Relaxed surfaces of V4O7 (P-1)

Miller indices refer to the conventional cell with roughly a = 5.5 Å, b = 6.8 Å, c = 7.0 Å, alpha = 64.0°, beta = 70.7°, gamma = 75.5°. A slab's termination, or an adsorbate's site, needn't be the most stable one. Unless it was free, the lattice is the bulk crystal's, which may come from another functional.

A (120) slab with NH3 added as an adsorbate (H3NO42V24, net moment 36 μB), relaxed in r2SCAN+U with the first 21 atoms held:
70
Lattice="6.9662 0 0 0.4381 11.5991 0 0 0 22.7624" pbc="T T F"
O 5.907 0.656 6.191
O 5.622 5.186 6.347
O 0.505 9.554 6.292
O 1.163 6.804 6.641
O 2.387 4.18 6.799
O 7.056 2.982 6.899
O 1.436 0.464 7.014
V 0.493 4.938 6.985
O 3.656 1.639 7.119
V 7.13 10.962 7.139
V 4.124 4.939 7.211
V 5.484 2.034 7.266
V 1.862 2.318 7.362
V 1.14 8.198 7.537
V 3.554 11.307 7.545
O 2.82 9.298 7.57
V 4.551 8.372 7.72
O 5.268 10.299 7.724
O 3.833 6.596 7.928
O 4.84 3.717 8.336
O 6.351 7.913 8.382
O 6.008 1.13 8.755
O 0.521 5.158 8.823
O 0.697 10.103 8.882
O 1.801 2.46 9.082
O 1.693 7.632 9.407
O 3.175 11.384 9.367
O 4.185 8.657 9.643
V 2.415 9.6 9.666
V 5.971 9.591 9.651
V 6.977 6.68 9.94
V 3.501 6.753 9.944
O 3.055 4.875 10.019
V 1.36 4.065 10.223
O 5.34 6.011 10.228
V 4.803 4.028 10.251
V 2.43 1.224 10.528
V 5.932 1.238 10.525
O 4.17 2.115 10.534
O 6.588 3.151 10.782
O 5.65 11.066 10.802
O 6.608 8.343 11.08
O 0.648 0.767 11.275
O 0.858 5.675 11.337
O 2.257 9.849 11.554
O 2.062 2.875 11.809
O 3.429 7.134 11.822
O 4.477 4.169 12.226
O 3.106 0.525 12.441
O 5.502 1.519 12.587
V 3.801 2.457 12.612
V 0.284 2.561 12.645
V 5.244 11.117 12.631
V 6.518 8.513 12.803
V 4.329 5.923 12.885
V 2.863 8.788 12.897
O 4.713 9.18 13.006
V 1.706 11.347 13.002
V 0.839 5.889 13.159
O 6.912 10.349 13.189
O 1.311 7.832 13.31
O 6.024 6.68 13.4
O 0.246 3.992 13.497
O 0.871 1.201 13.823
O 2.651 5.484 13.903
O 2.484 10.161 14.053
H 2.696 4.55 14.199
N 3.502 2.689 14.449
H 2.808 2.114 14.917
H 4.174 3.053 15.116

A (120) slab with NH3 added as an adsorbate (H3NO42V24, net moment 36 μB), relaxed in r2SCAN+U with the first 21 atoms held:
70
Lattice="6.9662 0 0 0.4381 11.5991 0 0 0 22.7624" pbc="T T F"
O 5.907 0.656 6.191
O 5.622 5.186 6.347
O 0.505 9.554 6.292
O 1.163 6.804 6.641
O 2.387 4.18 6.799
O 7.056 2.982 6.899
O 1.436 0.464 7.014
V 0.493 4.938 6.985
O 3.656 1.639 7.119
V 7.13 10.962 7.139
V 4.124 4.939 7.211
V 5.484 2.034 7.266
V 1.862 2.318 7.362
V 1.14 8.198 7.537
V 3.554 11.307 7.545
O 2.82 9.298 7.57
V 4.551 8.372 7.72
O 5.268 10.299 7.724
O 3.833 6.596 7.928
O 4.84 3.717 8.336
O 6.351 7.913 8.382
O 5.965 1.161 8.771
O 0.527 5.162 8.825
O 0.691 10.111 8.892
O 1.793 2.464 9.078
O 1.698 7.632 9.411
O 3.177 11.381 9.367
O 4.184 8.654 9.645
V 2.413 9.596 9.671
V 5.957 9.621 9.667
V 3.52 6.744 9.926
V 6.984 6.692 9.94
O 3.064 4.885 10.024
V 1.348 4.077 10.225
V 4.822 4.051 10.236
O 5.363 6.01 10.172
V 2.395 1.212 10.51
V 5.923 1.2 10.562
O 4.16 2.145 10.56
O 6.581 3.17 10.797
O 5.638 11.07 10.832
O 6.585 8.337 11.063
O 0.644 0.736 11.253
O 0.87 5.692 11.357
O 2.29 9.841 11.567
O 1.993 2.898 11.795
O 3.513 7.128 11.841
O 4.49 4.236 12.245
O 3.092 0.526 12.426
V 3.771 2.456 12.46
O 5.531 1.547 12.607
V 0.262 2.604 12.66
V 6.487 8.484 12.784
V 5.258 11.174 12.777
V 2.867 8.792 12.926
V 4.225 5.897 12.961
V 1.7 11.351 12.981
O 4.708 9.182 13.059
O 6.947 10.308 13.132
V 0.9 5.882 13.179
O 1.278 7.835 13.282
O 5.947 6.636 13.378
O 0.24 3.996 13.561
O 0.885 1.199 13.812
O 2.737 5.644 13.847
O 2.46 10.146 14.09
N 4.923 11.346 14.905
H 3.992 10.935 15.015
H 4.513 0.664 15.331
H 5.6 10.764 15.382

A (120) slab with NH3 added as an adsorbate (H3NO42V24, net moment 36 μB), relaxed in r2SCAN+U with the first 21 atoms held:
70
Lattice="6.9662 0 0 0.4381 11.5991 0 0 0 22.7624" pbc="T T F"
O 5.907 0.656 6.191
O 5.622 5.186 6.347
O 0.505 9.554 6.292
O 1.163 6.804 6.641
O 2.387 4.18 6.799
O 7.056 2.982 6.899
O 1.436 0.464 7.014
V 0.493 4.938 6.985
O 3.656 1.639 7.119
V 7.13 10.962 7.139
V 4.124 4.939 7.211
V 5.484 2.034 7.266
V 1.862 2.318 7.362
V 1.14 8.198 7.537
V 3.554 11.307 7.545
O 2.82 9.298 7.57
V 4.551 8.372 7.72
O 5.268 10.299 7.724
O 3.833 6.596 7.928
O 4.84 3.717 8.336
O 6.351 7.913 8.382
O 6.002 1.151 8.766
O 0.528 5.155 8.826
O 0.697 10.104 8.884
O 1.798 2.461 9.079
O 1.695 7.631 9.411
O 3.178 11.386 9.367
O 4.181 8.651 9.644
V 5.968 9.591 9.645
V 2.413 9.601 9.669
V 3.515 6.744 9.921
V 6.984 6.682 9.945
O 3.058 4.888 10.02
V 4.808 4.047 10.245
V 1.354 4.069 10.235
O 5.358 6.012 10.172
V 2.413 1.223 10.529
V 5.924 1.237 10.54
O 4.161 2.142 10.548
O 6.576 3.161 10.792
O 5.634 11.063 10.784
O 6.585 8.335 11.075
O 0.648 0.75 11.271
O 0.863 5.68 11.357
O 2.255 9.832 11.559
O 2.008 2.889 11.794
O 3.499 7.13 11.838
O 4.508 4.253 12.243
O 3.096 0.499 12.449
V 3.791 2.459 12.546
O 5.528 1.505 12.596
V 0.267 2.574 12.649
V 5.241 11.111 12.614
V 6.477 8.492 12.797
V 4.226 5.903 12.946
V 2.843 8.785 12.917
O 4.692 9.196 13.02
V 1.698 11.345 13
V 0.889 5.877 13.183
O 6.904 10.331 13.168
O 1.264 7.832 13.288
O 5.938 6.639 13.379
O 0.267 3.976 13.551
O 0.876 1.198 13.835
O 2.734 5.642 13.858
O 2.452 10.148 14.067
N 3.24 2.779 14.599
H 2.915 3.746 14.674
H 2.448 2.165 14.793
H 3.95 2.627 15.306
